Relaxed structures from a DFT study of gaseous BMe(OtBu); name: (tert-butoxo)(methyl)boron

They can include metastable forms and fragments. An ion may have rearranged or come apart. Learned potentials proposed many of the starting structures.

The neutral form of BMe(OtBu) (1 B, 5 C, 12 H and 1 O atoms, doublet), relaxed in ωB97X-D3(BJ):
19
pbc="F F F"
B 1.336 0.256 1.065
C 1.911 0.86 2.396
H 2.733 1.56 2.175
H 2.347 0.064 3.022
H 1.139 1.39 2.982
C -1.981 0.248 -0.502
C -0.512 -0.166 -0.53
C 0.209 0.443 -1.73
C -0.367 -1.686 -0.504
O 0.06 0.383 0.691
H -2.504 -0.125 -1.396
H -2.069 1.345 -0.475
H -2.476 -0.161 0.392
H -0.239 0.083 -2.669
H 1.274 0.165 -1.719
H 0.133 1.541 -1.706
H -0.837 -2.131 -1.395
H 0.697 -1.968 -0.489
H -0.853 -2.101 0.392

The cation of BMe(OtBu) (1 B, 5 C, 12 H and 1 O atoms, charge +1, singlet), relaxed in ωB97X-D3(BJ):
19
pbc="F F F"
B 1.467 -0.349 -1.124
C 2.657 -0.639 -2.011
H 2.325 -0.795 -3.05
H 3.363 0.207 -1.985
H 3.176 -1.547 -1.662
C -1.885 -0.475 -0.169
C -0.711 0.172 0.534
C -0.328 -0.489 1.841
C -0.779 1.683 0.597
O 0.506 -0.116 -0.411
H -2.781 -0.308 0.447
H -2.06 -0.023 -1.156
H -1.742 -1.56 -0.275
H 0.585 -0.046 2.263
H -0.197 -1.574 1.72
H -1.148 -0.323 2.556
H -1.622 1.955 1.251
H -0.963 2.119 -0.395
H 0.137 2.109 1.029

The anion of BMe(OtBu) (1 B, 5 C, 12 H and 1 O atoms, charge -1, singlet), relaxed in ωB97X-D3(BJ):
19
pbc="F F F"
B 1.573 0.436 0.833
C 1.795 1.191 2.246
H 2.823 1.55 2.405
H 1.581 0.447 3.043
H 1.085 2.036 2.385
C -1.947 -0.05 -0.283
C -0.439 -0.241 -0.484
C 0.014 0.434 -1.782
C -0.092 -1.732 -0.514
O 0.179 0.387 0.642
H -2.519 -0.505 -1.11
H -2.186 1.025 -0.234
H -2.262 -0.513 0.666
H -0.47 -0.032 -2.659
H 1.109 0.348 -1.86
H -0.243 1.507 -1.759
H -0.58 -2.234 -1.369
H 1.002 -1.838 -0.585
H -0.422 -2.216 0.42
